Relaxed structures from a DFT study of these cases:
- P in place of one Rh atom in the top plane of the stepped Rh(211) surface
- P in place of one Rh atom 0.7 Å below the stepped Rh(211) surface
- P in place of one Rh atom 2.2 Å below the stepped Rh(211) surface
- P in place of one Rh atom 4.5 Å below the stepped Rh(211) surface

They can include metastable forms, forms that only their symmetry keeps from distorting, and reference structures, such as a clean host or a free molecule. Many lattices were held, and may come from another functional. Learned potentials proposed many of the starting structures, and made any amorphous part.

A slab (1 P and 55 Rh atoms), relaxed in rev-vdW-DF2 with the first 16 atoms held:
56
Lattice="8.5123 0 0 -1.7025 8.3403 0 0 0 23.6" pbc="T T F"
Rh 4.256 1.738 5.5
Rh 5.959 3.823 5.5
Rh -0.851 5.908 5.5
Rh 0.851 7.993 5.5
Rh 6.81 1.39 6.277
Rh 0 3.475 6.277
Rh 1.702 5.56 6.277
Rh 3.405 7.645 6.277
Rh 0.851 1.042 7.054
Rh 2.554 3.128 7.054
Rh 4.256 5.213 7.054
Rh 5.959 7.298 7.054
Rh 3.405 0.695 7.831
Rh 5.107 2.78 7.831
Rh 6.81 4.865 7.831
Rh 0 6.95 7.831
Rh 5.979 0.335 8.579
Rh 7.677 2.415 8.579
Rh 0.871 4.505 8.573
Rh 2.57 6.587 8.574
Rh 1.716 2.071 9.378
Rh 3.416 4.161 9.38
Rh 5.124 6.245 9.378
Rh -1.691 8.331 9.383
Rh 4.265 1.728 10.14
Rh 5.97 3.816 10.14
Rh -0.845 5.903 10.143
Rh 0.857 7.988 10.143
Rh 6.812 1.388 10.898
Rh 0.015 3.485 10.874
Rh 1.7 5.562 10.912
Rh 3.399 7.629 10.875
Rh 0.847 1.043 11.705
Rh 2.551 3.127 11.694
Rh 4.256 5.215 11.694
Rh 5.957 7.302 11.706
Rh 3.399 0.699 12.45
Rh 5.098 2.788 12.441
Rh 6.805 4.87 12.45
Rh -0.009 6.957 12.463
Rh 5.979 0.327 13.214
Rh 7.685 2.417 13.213
Rh 0.861 4.495 13.218
Rh 2.578 6.598 13.218
Rh 1.728 2.076 14.047
Rh 5.121 6.232 14.047
Rh 8.509 0.002 14.123
Rh 3.425 4.154 14.068
Rh 4.274 1.737 14.746
Rh 5.961 3.807 14.745
Rh -0.856 5.89 14.74
Rh 0.868 8 14.74
P 6.715 1.471 15.184
Rh 1.67 5.587 15.447
Rh -0.006 3.507 15.463
Rh 3.371 7.643 15.464

A slab (1 P and 55 Rh atoms), relaxed in rev-vdW-DF2 with the first 16 atoms held:
56
Lattice="8.5123 0 0 -1.7025 8.3403 0 0 0 23.6" pbc="T T F"
Rh 4.256 1.738 5.5
Rh 5.959 3.823 5.5
Rh -0.851 5.908 5.5
Rh 0.851 7.993 5.5
Rh 6.81 1.39 6.277
Rh 0 3.475 6.277
Rh 1.702 5.56 6.277
Rh 3.405 7.645 6.277
Rh 0.851 1.042 7.054
Rh 2.554 3.128 7.054
Rh 4.256 5.213 7.054
Rh 5.959 7.298 7.054
Rh 3.405 0.695 7.831
Rh 5.107 2.78 7.831
Rh 6.81 4.865 7.831
Rh 0 6.95 7.831
Rh 5.973 0.336 8.581
Rh 7.683 2.417 8.575
Rh 0.871 4.502 8.579
Rh 2.573 6.585 8.575
Rh 1.715 2.074 9.383
Rh 3.418 4.16 9.383
Rh 5.114 6.249 9.379
Rh -1.695 8.335 9.379
Rh 4.262 1.733 10.15
Rh 5.973 3.827 10.122
Rh -0.849 5.906 10.142
Rh 0.85 7.978 10.122
Rh 6.816 1.394 10.899
Rh 0.002 3.479 10.904
Rh 1.699 5.557 10.904
Rh 3.402 7.638 10.899
Rh 0.855 1.044 11.703
Rh 2.552 3.129 11.707
Rh 4.256 5.209 11.703
Rh 5.963 7.294 11.694
Rh 6.799 4.874 12.436
Rh -0.011 6.959 12.436
Rh 3.41 0.699 12.485
Rh 5.104 2.774 12.486
Rh 5.987 0.324 13.175
Rh 7.697 2.428 13.218
Rh 0.866 4.505 13.236
Rh 2.566 6.568 13.218
Rh 8.492 0.004 14.065
Rh 1.74 2.06 14.099
Rh 3.437 4.138 14.1
Rh 5.099 6.274 14.065
P 4.222 1.766 14.528
Rh 5.994 3.905 14.738
Rh -0.86 5.915 14.745
Rh 0.777 7.942 14.737
Rh 6.557 1.517 15.402
Rh 3.23 7.869 15.402
Rh -0.045 3.502 15.463
Rh 1.667 5.6 15.464

A slab (1 P and 55 Rh atoms), relaxed in rev-vdW-DF2 with the first 16 atoms held:
56
Lattice="8.5123 0 0 -1.7025 8.3403 0 0 0 23.6" pbc="T T F"
Rh 4.256 1.738 5.5
Rh 5.959 3.823 5.5
Rh -0.851 5.908 5.5
Rh 0.851 7.993 5.5
Rh 6.81 1.39 6.277
Rh 0 3.475 6.277
Rh 1.702 5.56 6.277
Rh 3.405 7.645 6.277
Rh 0.851 1.042 7.054
Rh 2.554 3.128 7.054
Rh 4.256 5.213 7.054
Rh 5.959 7.298 7.054
Rh 3.405 0.695 7.831
Rh 5.107 2.78 7.831
Rh 6.81 4.865 7.831
Rh 0 6.95 7.831
Rh 5.981 0.329 8.581
Rh 7.676 2.412 8.578
Rh 0.864 4.5 8.576
Rh 2.573 6.59 8.576
Rh 1.713 2.073 9.377
Rh 3.422 4.158 9.374
Rh 5.119 6.251 9.384
Rh -1.698 8.326 9.384
Rh 4.269 1.723 10.142
Rh 5.971 3.812 10.14
Rh -0.85 5.902 10.14
Rh 0.856 7.983 10.137
Rh 6.815 1.383 10.916
Rh 0.013 3.477 10.901
Rh 1.697 5.547 10.878
Rh 3.395 7.631 10.912
Rh 0.86 1.042 11.688
Rh 2.559 3.127 11.696
Rh 4.261 5.207 11.687
Rh 5.915 7.322 11.758
Rh 3.414 0.698 12.447
Rh 6.816 4.866 12.433
Rh -0.011 6.963 12.44
Rh 5.106 2.753 12.464
Rh 7.692 2.432 13.21
Rh 0.885 4.526 13.212
Rh 2.555 6.574 13.168
P 6.21 0.461 13.3
Rh 1.722 2.081 14.066
Rh 3.423 4.181 14.06
Rh 5.143 6.206 14.06
Rh -1.671 8.337 14.064
Rh 4.229 1.787 14.722
Rh 5.966 3.847 14.735
Rh -0.823 5.915 14.724
Rh 0.902 7.995 14.727
Rh 3.48 7.773 15.217
Rh 6.774 1.474 15.425
Rh -0.017 3.512 15.442
Rh 1.711 5.611 15.433

A slab (1 P and 55 Rh atoms), relaxed in rev-vdW-DF2 with the first 16 atoms held:
56
Lattice="8.5123 0 0 -1.7025 8.3403 0 0 0 23.6" pbc="T T F"
Rh 4.256 1.738 5.5
Rh 5.959 3.823 5.5
Rh -0.851 5.908 5.5
Rh 0.851 7.993 5.5
Rh 6.81 1.39 6.277
Rh 0 3.475 6.277
Rh 1.702 5.56 6.277
Rh 3.405 7.645 6.277
Rh 0.851 1.042 7.054
Rh 2.554 3.128 7.054
Rh 4.256 5.213 7.054
Rh 5.959 7.298 7.054
Rh 3.405 0.695 7.831
Rh 5.107 2.78 7.831
Rh 6.81 4.865 7.831
Rh 0 6.95 7.831
Rh 5.981 0.329 8.578
Rh 7.673 2.413 8.579
Rh 0.866 4.506 8.576
Rh 2.575 6.595 8.579
Rh 1.714 2.072 9.374
Rh 3.42 4.161 9.374
Rh 5.121 6.255 9.383
Rh -1.699 8.327 9.383
Rh 4.275 1.722 10.137
Rh 5.968 3.818 10.138
Rh -0.847 5.905 10.141
Rh 0.857 7.985 10.138
Rh 6.818 1.382 10.919
Rh 0.012 3.476 10.886
Rh 1.704 5.548 10.886
Rh 3.415 7.639 10.92
Rh 0.843 1.034 11.683
Rh 2.555 3.126 11.686
Rh 4.263 5.222 11.683
Rh 5.934 7.318 11.76
Rh 5.109 2.77 12.45
Rh 6.805 4.868 12.438
Rh -0.003 6.955 12.438
Rh 3.415 0.695 12.45
Rh 7.703 2.434 13.189
Rh 0.869 4.503 13.207
Rh 2.56 6.56 13.189
P 5.707 0.553 13.32
Rh 1.708 2.071 14.049
Rh 3.419 4.167 14.049
Rh 5.136 6.216 14.055
Rh -1.658 8.32 14.055
Rh 5.971 3.817 14.738
Rh -0.835 5.895 14.724
Rh 0.86 7.982 14.738
Rh 4.211 1.774 14.779
Rh 6.779 1.359 15.317
Rh 3.43 7.682 15.317
Rh -0.028 3.481 15.439
Rh 1.691 5.587 15.439

A slab (1 P and 55 Rh atoms), relaxed in rev-vdW-DF2 with the first 16 atoms held:
56
Lattice="8.5123 0 0 -1.7025 8.3403 0 0 0 23.6" pbc="T T F"
Rh 4.256 1.738 5.5
Rh 5.959 3.823 5.5
Rh -0.851 5.908 5.5
Rh 0.851 7.993 5.5
Rh 6.81 1.39 6.277
Rh 0 3.475 6.277
Rh 1.702 5.56 6.277
Rh 3.405 7.645 6.277
Rh 0.851 1.042 7.054
Rh 2.554 3.128 7.054
Rh 4.256 5.213 7.054
Rh 5.959 7.298 7.054
Rh 3.405 0.695 7.831
Rh 5.107 2.78 7.831
Rh 6.81 4.865 7.831
Rh 0 6.95 7.831
Rh 5.988 0.34 8.612
Rh 7.675 2.405 8.612
Rh 0.867 4.503 8.569
Rh 2.572 6.59 8.57
Rh 1.719 2.081 9.377
Rh 3.416 4.161 9.382
Rh 5.115 6.24 9.378
Rh -1.7 8.337 9.385
Rh -0.849 5.908 10.134
Rh 0.852 7.99 10.134
Rh 4.288 1.725 10.158
Rh 5.976 3.794 10.158
P 6.789 1.417 10.801
Rh 0.018 3.494 10.901
Rh 1.701 5.562 10.898
Rh 3.389 7.624 10.901
Rh 0.827 1.053 11.681
Rh 2.55 3.135 11.699
Rh 4.248 5.215 11.699
Rh 5.943 7.318 11.682
Rh 3.385 0.708 12.447
Rh 6.792 4.882 12.447
Rh -0.02 6.966 12.438
Rh 5.081 2.8 12.462
Rh 5.968 0.376 13.162
Rh 7.634 2.417 13.161
Rh 0.856 4.515 13.212
Rh 2.557 6.598 13.212
Rh 8.502 0.008 14.049
Rh 1.7 2.081 14.051
Rh 3.4 4.174 14.061
Rh 5.11 6.257 14.051
Rh 4.243 1.746 14.74
Rh 5.948 3.833 14.74
Rh -0.858 5.916 14.726
Rh 0.841 7.997 14.726
Rh 6.759 1.431 15.428
Rh -0.045 3.508 15.424
Rh 1.663 5.592 15.449
Rh 3.363 7.682 15.424
